Relaxed structures from a DFT study of an adatom of Cl on free-standing monolayer 1T-ZrS2

They can include metastable forms and reference structures, such as a clean host or a free molecule. Learned potentials proposed many of the starting structures, and made any amorphous part.

A slab (ClS72Zr36, charge +1), relaxed in rev-vdW-DF2:
109
Lattice="21.9866 0 0 -10.9933 19.041 0 0 0 19" pbc="T T F"
S 1.834 1.04 7.108
S 5.615 1.124 7.119
S 20.04 1.123 7.121
S 12.827 13.616 7.124
S -7.341 16.932 7.105
S 11.007 16.932 7.107
S 9.19 1.078 7.24
S 16.463 1.078 7.241
S -0.027 4.24 7.175
S 3.694 4.24 7.175
S 7.362 4.244 7.24
S 18.29 4.244 7.24
S -1.854 7.402 7.218
S 1.834 7.408 7.188
S 5.52 7.402 7.218
S 11 10.545 7.244
S 14.653 10.544 7.245
S -3.677 10.56 7.22
S -0.003 10.575 7.204
S 3.67 10.575 7.204
S 7.343 10.56 7.22
S -5.502 13.721 7.178
S -1.828 13.748 7.19
S 5.494 13.748 7.189
S 9.169 13.72 7.178
S 1.833 13.755 7.204
S -3.641 16.944 7.176
S 0.01 16.944 7.218
S 3.656 16.944 7.218
S 7.307 16.944 7.177
S 12.826 1.079 7.259
S 11.007 4.238 7.285
S 14.646 4.238 7.285
S 9.182 7.394 7.261
S 12.827 7.391 7.287
S 16.471 7.394 7.261
Zr 3.808 0.079 8.416
Zr 21.847 0.08 8.421
Zr 12.827 15.706 8.42
Zr 1.834 3.184 8.574
Zr 0.005 6.356 8.632
Zr 3.662 6.357 8.633
Zr -3.653 12.691 8.636
Zr 7.319 12.692 8.636
Zr -5.486 15.86 8.574
Zr -1.824 15.858 8.635
Zr 5.491 15.857 8.634
Zr 9.153 15.861 8.574
Zr 11.009 0.001 8.698
Zr 14.644 0.001 8.697
Zr -1.855 3.219 8.674
Zr 5.522 3.219 8.675
Zr 9.175 3.18 8.723
Zr 12.827 3.177 8.748
Zr 16.478 3.18 8.723
Zr 10.998 6.344 8.749
Zr 14.655 6.344 8.749
Zr 7.339 6.358 8.698
Zr 18.314 6.357 8.698
Zr -1.827 9.521 8.663
Zr 1.833 9.524 8.652
Zr 5.494 9.522 8.664
Zr 9.157 9.506 8.7
Zr 12.827 9.506 8.727
Zr 16.496 9.506 8.701
Zr -7.3 12.651 8.68
Zr 0.005 12.691 8.654
Zr 3.661 12.69 8.653
Zr 10.966 12.651 8.681
Zr 1.833 15.862 8.663
Zr -3.611 19.037 8.675
Zr 7.277 19.037 8.676
S -9.157 17.986 9.864
S 0.016 2.058 10.013
S 3.651 2.057 10.011
S -7.37 14.853 10.014
S 11.037 14.854 10.015
S -5.553 17.999 10.012
S 9.219 17.998 10.014
S 7.311 2.104 10.13
S 18.342 2.105 10.13
S -1.808 5.288 10.124
S 1.833 5.255 10.068
S 5.476 5.289 10.124
S -3.648 8.47 10.144
S 0.008 8.453 10.103
S 3.659 8.453 10.104
S 7.315 8.47 10.144
S -1.835 11.645 10.105
S 1.833 11.635 10.106
S 5.502 11.645 10.105
S -5.483 11.655 10.128
S 9.15 11.654 10.128
S 12.827 11.657 10.135
S -3.693 14.826 10.069
S -0.01 14.807 10.104
S 3.676 14.807 10.104
S 7.359 14.826 10.069
S -1.842 17.963 10.125
S 1.833 17.965 10.143
S 5.508 17.963 10.125
S 10.988 2.1 10.176
S 14.665 2.099 10.176
S 9.146 5.29 10.176
S 12.827 5.288 10.203
S 16.507 5.29 10.177
S 10.984 8.474 10.179
S 14.669 8.474 10.179
Cl -9.159 17.988 11.895

A slab (ClS72Zr36, net moment 1 μB), relaxed in rev-vdW-DF2:
109
Lattice="21.9866 0 0 -10.9933 19.041 0 0 0 19" pbc="T T F"
S 11.003 4.217 6.925
S 9.16 7.405 6.924
S 12.842 7.403 6.925
S -3.649 10.575 6.941
S 0.007 10.566 6.945
S 3.663 10.579 6.947
S -1.83 13.75 6.938
S 1.847 13.752 6.945
S 0.011 16.913 6.943
S 9.15 1.039 6.952
S 12.858 1.038 6.96
S 7.29 4.201 6.974
S 14.713 4.199 6.982
S -1.806 7.371 7.004
S 1.819 7.374 7.003
S 5.479 7.391 6.956
S 16.523 7.386 6.959
S 7.332 10.601 6.956
S 10.999 10.626 6.973
S 14.668 10.597 6.951
S -5.503 13.777 6.989
S 5.516 13.779 7.003
S -3.689 16.918 6.99
S 3.706 16.919 7.006
S 5.425 1.026 7.095
S 16.577 1.024 7.114
S 3.606 4.176 7.1
S 18.394 4.172 7.113
S 9.18 13.83 7.1
S 12.817 13.83 7.094
S 0.002 4.169 7.17
S -7.375 16.952 7.153
S 7.384 16.954 7.171
S 1.623 0.934 7.584
S 20.372 0.931 7.598
S 10.996 17.169 7.585
Zr 9.166 3.166 8.381
Zr 12.834 3.166 8.388
Zr 7.332 6.343 8.383
Zr 11.001 6.343 8.366
Zr 14.669 6.343 8.388
Zr -5.487 9.517 8.387
Zr -1.825 9.514 8.41
Zr 1.839 9.515 8.412
Zr 5.501 9.517 8.391
Zr 9.166 9.519 8.383
Zr 12.834 9.52 8.38
Zr -7.322 12.7 8.442
Zr -3.658 12.69 8.401
Zr 0.007 12.69 8.385
Zr 3.672 12.69 8.412
Zr -1.826 15.864 8.402
Zr 1.841 15.864 8.411
Zr -3.667 19.031 8.443
Zr 0.007 19.034 8.389
Zr 5.5 3.167 8.517
Zr 16.5 3.167 8.53
Zr -3.648 6.338 8.46
Zr 0.008 6.337 8.518
Zr 3.663 6.339 8.453
Zr 7.334 12.699 8.453
Zr 11 12.694 8.516
Zr -5.495 15.866 8.498
Zr 5.509 15.866 8.519
Zr 3.68 19.031 8.461
Zr -1.82 3.164 8.706
Zr 1.836 3.165 8.691
Zr -9.157 15.872 8.684
Zr 9.17 15.868 8.691
Zr -7.331 19.034 8.684
Zr 7.343 19.035 8.708
Zr -10.988 19.038 9.638
S 10.998 2.113 9.839
S 9.178 5.29 9.827
S 12.821 5.292 9.831
S 11.001 8.448 9.827
S 7.339 8.457 9.838
S 14.663 8.46 9.838
S 7.388 2.113 9.895
S 14.609 2.116 9.908
S 5.535 5.327 9.899
S 16.466 5.331 9.908
S -3.665 8.494 9.871
S 0.007 8.516 9.896
S 3.679 8.491 9.871
S -5.465 11.612 9.863
S -1.818 11.64 9.851
S 1.827 11.639 9.856
S 5.479 11.609 9.871
S 9.148 11.584 9.899
S 12.857 11.586 9.894
S -3.613 14.779 9.883
S 0.003 14.795 9.852
S 3.622 14.777 9.897
S -1.796 17.967 9.864
S 1.805 17.967 9.873
S -1.852 5.412 10.014
S 1.871 5.41 10.008
S -7.227 14.719 9.994
S 7.244 14.715 10.008
S -5.368 17.94 9.995
S 5.38 17.938 10.015
S 3.766 2.163 10.085
S 18.235 2.166 10.102
S 11.003 14.698 10.085
S 0.014 2.508 10.307
S -8.813 17.782 10.295
S 8.829 17.774 10.308
Cl 0.006 -0.002 12.076

A slab (ClS72Zr36, charge -1), relaxed in rev-vdW-DF2:
109
Lattice="21.9866 0 0 -10.9933 19.041 0 0 0 19" pbc="T T F"
S 10.993 4.219 6.92
S 9.152 7.408 6.92
S 12.834 7.408 6.919
S -3.655 10.582 6.947
S 0 10.57 6.949
S 3.655 10.582 6.947
S -1.838 13.754 6.948
S 1.838 13.754 6.949
S 0 16.914 6.948
S 9.14 1.039 6.956
S 12.847 1.039 6.956
S 7.283 4.203 6.973
S 14.704 4.203 6.973
S -1.813 7.377 7.004
S 1.812 7.377 7.003
S 5.471 7.393 6.955
S 16.516 7.393 6.956
S 7.324 10.604 6.955
S 10.993 10.629 6.971
S 14.662 10.604 6.954
S -5.509 13.781 7.002
S 5.509 13.781 7.003
S -3.697 16.92 7.003
S 3.697 16.92 7.004
S 5.424 1.03 7.095
S 16.562 1.03 7.096
S 3.605 4.181 7.097
S 18.382 4.181 7.097
S 9.173 13.827 7.095
S 12.813 13.827 7.095
S 0 4.179 7.155
S -7.374 16.949 7.154
S 7.373 16.949 7.155
S 1.622 0.936 7.571
S 20.365 0.936 7.572
S 10.993 17.165 7.573
Zr 9.159 3.168 8.381
Zr 12.828 3.168 8.382
Zr 7.324 6.346 8.381
Zr 10.993 6.345 8.362
Zr 14.663 6.346 8.381
Zr -5.494 9.52 8.388
Zr -1.832 9.517 8.413
Zr 1.831 9.518 8.414
Zr 5.494 9.52 8.388
Zr 9.158 9.523 8.379
Zr 12.828 9.523 8.379
Zr -3.665 12.694 8.413
Zr 0 12.693 8.392
Zr 3.665 12.694 8.413
Zr -1.834 15.866 8.413
Zr 1.834 15.866 8.414
Zr 0 19.036 8.39
Zr 5.492 3.169 8.519
Zr 16.495 3.169 8.519
Zr -3.653 6.341 8.457
Zr 0 6.338 8.517
Zr 3.653 6.342 8.456
Zr -7.327 12.704 8.453
Zr 7.326 12.704 8.455
Zr 10.993 12.697 8.516
Zr -5.504 15.87 8.516
Zr 5.503 15.87 8.517
Zr -3.674 19.032 8.456
Zr 3.674 19.032 8.456
Zr 3.655 -0.001 8.672
Zr 18.332 -0.001 8.673
Zr -1.828 3.164 8.676
Zr 1.827 3.164 8.674
Zr -9.166 15.873 8.674
Zr 9.166 15.872 8.674
Zr 0 -0.001 9.624
S 10.993 2.118 9.836
S 9.172 5.294 9.823
S 12.815 5.294 9.824
S 10.993 8.449 9.822
S 7.333 8.46 9.835
S 14.654 8.46 9.834
S 7.382 2.12 9.899
S 14.605 2.12 9.899
S 5.528 5.331 9.898
S 16.458 5.331 9.899
S -3.673 8.494 9.87
S 0 8.515 9.896
S 3.673 8.494 9.87
S -5.474 11.611 9.869
S -1.823 11.64 9.857
S 1.823 11.64 9.857
S 5.473 11.611 9.87
S 9.14 11.585 9.897
S 12.847 11.586 9.896
S -3.618 14.781 9.895
S 0 14.798 9.858
S 3.618 14.781 9.896
S -1.801 17.973 9.87
S 1.8 17.973 9.871
S -1.861 5.405 10.004
S 1.862 5.406 10.003
S -7.242 14.723 10.002
S 7.242 14.724 10.003
S -5.381 17.949 10.002
S 5.381 17.948 10.003
S 3.754 2.165 10.08
S 18.232 2.165 10.081
S 10.993 14.703 10.08
S 0.001 2.502 10.288
S -8.825 17.788 10.285
S 8.826 17.788 10.286
Cl -0.003 0.001 12.081
